Relaxed surfaces of Ti2NbO6 (Cmmm)

Miller indices refer to the conventional cell with roughly a = 6.6 Å, b = 6.7 Å, c = 9.0 Å. A slab's termination, or an adsorbate's site, needn't be the most stable one. Unless it was free, the lattice is the bulk crystal's, which may come from another functional.

A (201) slab (16 Nb, 96 O and 32 Ti atoms, net moment 5.6 μB), relaxed in r2SCAN with the first 54 atoms held:
144
Lattice="10.1231 0 0 4.3891 12.5891 0 0 0 27.4919" pbc="T T F"
O 9.473 0.227 11.505
O 11.665 6.522 11.51
Nb 7.561 4.423 11.709
Nb 9.752 10.719 11.707
O 3.341 2.366 11.86
O 5.532 8.659 11.858
Ti 7.76 0.819 12.213
O 8.364 2.715 12.192
O 9.252 5.263 12.193
Ti 9.959 7.123 12.212
O 10.564 9.008 12.196
O 11.453 11.555 12.194
O 4.199 5.598 12.545
O 6.395 11.889 12.544
Ti 10.151 3.521 12.714
Ti 12.346 9.815 12.714
O 5.98 1.443 12.884
O 8.173 7.741 12.884
O 0.927 1.778 13.235
O 1.816 4.326 13.236
Ti 2.419 6.222 13.215
O 3.115 8.075 13.235
O 4.004 10.623 13.232
Ti 4.61 12.507 13.216
O 6.839 4.675 13.568
O 9.036 10.972 13.571
Nb 2.618 2.618 13.72
Nb 4.816 8.911 13.721
O 8.637 0.519 13.918
O 10.83 6.814 13.924
O 3.572 0.887 14.259
O 4.441 3.379 14.258
Ti 5.104 5.281 14.259
O 5.766 7.182 14.259
O 6.635 9.674 14.258
Ti 7.298 11.575 14.259
O 9.501 3.748 14.594
O 11.693 10.043 14.599
Nb 5.391 1.651 14.796
Nb 7.589 7.944 14.798
O 3.369 5.886 14.949
O 5.561 12.179 14.947
O 7.092 2.486 15.283
Ti 7.789 4.339 15.302
O 8.392 6.235 15.281
O 9.28 8.784 15.282
Ti 9.987 10.643 15.301
O 10.592 12.528 15.286
O 2.034 2.821 15.633
O 4.227 9.119 15.634
Ti 7.985 0.747 15.803
Ti 10.179 7.041 15.803
O 6.008 4.963 15.973
O 8.201 11.261 15.973
O 9.132 3.877 7.45
O 11.323 10.171 7.453
O 6.923 2.606 7.867
O 8.191 6.244 7.871
O 9.116 8.9 7.871
O 10.383 12.538 7.871
Ti 7.542 4.428 8.157
Ti 9.734 10.725 8.161
O 1.605 2.971 8.42
O 3.798 9.266 8.42
Nb 7.309 0.98 8.637
Nb 9.504 7.275 8.639
O 5.736 5.059 8.755
O 7.931 11.354 8.762
Ti 10.103 3.536 8.946
Ti 12.296 9.833 8.946
O 9.325 1.6 8.971
O 10.698 5.538 8.974
O 11.519 7.894 8.974
O 12.891 11.834 8.971
O 4.166 2.078 9.534
O 6.361 8.372 9.534
Ti 10.024 0.035 9.775
O 8.253 4.181 9.812
Ti 12.218 6.329 9.777
O 10.449 10.476 9.816
O 1.747 0.737 9.995
Ti 2.449 2.678 9.989
O 3.105 4.633 9.995
O 3.941 7.029 9.993
Ti 4.642 8.97 9.988
O 5.3 10.927 9.995
O 6.808 1.155 10.436
Nb 4.92 5.344 10.353
O 9.003 7.452 10.438
Nb 7.111 11.641 10.36
O 10.85 3.277 10.831
O 13.044 9.571 10.833
Ti 4.964 1.799 11.112
O 5.752 3.661 11.148
O 6.619 6.144 11.146
Ti 7.157 8.094 11.111
O 7.946 9.956 11.153
O 8.812 12.442 11.152
Ti 10.377 3.437 16.221
Ti 12.645 9.72 16.188
O 9.746 1.579 16.335
O 11.051 5.292 16.332
O 11.951 7.866 16.32
O 13.239 11.592 16.321
O 4.658 1.91 16.695
O 6.852 8.199 16.7
Nb 2.565 6.168 16.966
O 10.838 10.341 17.042
Nb 4.76 12.463 16.975
O 8.636 4.054 17.088
Ti 2.999 2.49 17.419
O 2.265 0.577 17.501
O 3.609 4.439 17.507
O 4.46 6.872 17.512
Ti 5.21 8.768 17.459
O 5.804 10.728 17.506
O 7.243 1.012 17.67
Nb 5.46 5.156 17.733
O 9.439 7.292 17.669
Nb 7.645 11.452 17.734
O 1.192 3.115 18.088
O 3.392 9.407 18.059
Ti 5.426 1.637 18.65
O 6.159 3.546 18.583
O 7.012 5.984 18.583
O 8.367 9.84 18.57
O 9.21 12.27 18.568
O 9.78 0.114 18.709
O 11.985 6.415 18.707
Ti 7.644 7.926 18.655
Ti 8.083 4.243 18.811
Ti 10.29 10.533 18.777
O 3.76 2.215 19.072
O 5.97 8.514 19.09
Ti 8.014 0.745 19.274
Ti 10.223 7.02 19.271
Nb 12.556 9.751 19.637
Nb 10.373 3.441 19.666
O 8.74 2.485 19.79
O 9.697 5.208 19.784
O 10.935 8.779 19.755
O 11.873 11.512 19.764
O 6.442 1.284 20.093
O 8.654 7.576 20.096

A (311) slab (12 Nb, 72 O and 24 Ti atoms, net moment 5.8 μB), relaxed in r2SCAN with the first 46 atoms held:
108
Lattice="10.1231 0 0 4.361 9.5803 0 0 0 27.9838" pbc="T T F"
O 10.536 5.361 11.548
Ti 2.391 2.396 11.614
Nb 9.724 7.139 11.637
O 8.774 8.949 11.685
O 8.145 3.94 11.79
O 13.834 9.19 12.121
O 3.087 4.144 12.23
Ti 5.076 1.168 12.298
Ti 12.318 5.958 12.298
O 11.425 7.773 12.367
O 10.802 2.727 12.475
O 6.367 7.977 12.806
O 5.738 2.968 12.912
Nb 4.788 4.778 12.96
O 3.976 6.556 13.049
Ti 12.121 9.521 12.983
O 3.341 1.519 13.147
O 9.008 6.777 13.482
O 8.364 1.742 13.574
Ti 4.582 8.345 13.642
Nb 7.561 3.515 13.667
O 6.607 5.327 13.714
O 5.98 0.315 13.818
O 11.665 5.566 14.156
O 0.927 0.519 14.259
Ti 10.151 2.336 14.328
Ti 7.27 7.127 14.328
O 9.252 4.154 14.396
O 12.998 8.687 14.5
O 4.199 4.358 14.837
O 7.933 8.926 14.941
Nb 2.618 1.158 14.989
Ti 9.959 5.908 15.014
O 1.816 2.931 15.082
O 5.532 7.476 15.174
O 6.839 3.154 15.509
O 10.564 7.697 15.607
O 4.441 1.705 15.744
Ti 2.419 4.732 15.673
Nb 9.752 9.475 15.696
O 8.173 6.277 15.85
O 9.501 1.946 16.181
O 3.115 6.48 16.289
O 7.092 0.529 16.426
Ti 5.104 3.505 16.358
Ti 12.346 8.295 16.358
O 10.692 3.625 7.16
O 9.101 6.725 7.245
O 11.305 8.146 7.459
O 3.222 2.133 7.866
Nb 9.898 5.175 7.89
O 3.784 6.913 8.065
Ti 9.66 8.345 8.211
Ti 2.168 3.589 8.298
O 11.634 5.545 8.409
O 5.804 0.757 8.459
O 3.977 4.268 8.826
O 6.349 5.737 8.83
Ti 12.352 7.417 8.799
Nb 4.786 2.422 8.966
O 7.904 8.728 9.073
O 6.675 3.095 9.316
O 12.926 9.196 9.302
O 8.997 4.555 9.387
Ti 4.594 6.069 9.457
Nb 7.457 1.255 9.658
O 10.351 7.574 9.73
O 1.522 3.235 9.959
O 9.308 1.871 10.137
O 5.273 7.917 10.112
Ti 7.146 4.923 10.187
Ti 10.082 0.045 10.463
O 13.054 6.463 10.456
O 4.201 2.027 10.667
Nb 7.062 8.447 10.683
O 1.795 0.632 10.904
O 7.915 6.607 10.877
Ti 9.914 3.556 11.021
O 5.492 5.104 11.117
O 6.84 0.833 11.35
O 10.813 5.033 16.636
O 2.108 0.805 16.881
O 14.096 8.92 17.039
O 5.741 5.311 17.106
Ti 7.624 2.255 17.197
Nb 4.734 7.142 17.205
O 3.393 3.899 17.273
Nb 7.569 5.908 17.558
O 9.09 9.109 17.57
Ti 10.209 1.102 17.767
O 5.943 2.664 17.784
O 8.244 4.075 17.918
O 6.608 7.596 17.933
O 11.52 7.73 18.016
Ti 10.057 4.707 18.252
O 8.588 1.386 18.504
O 10.851 2.908 18.508
Ti 2.757 0.005 18.595
O 9.096 6.38 18.789
Nb 2.578 3.319 18.866
O 3.951 6.902 18.934
O 1.093 0.194 19.131
Ti 9.678 8.168 19.156
O 3.264 1.74 19.396
O 11.715 5.13 19.392
Ti 12.258 6.91 19.427
O 8.216 8.738 19.927
O 11.054 7.811 20.429
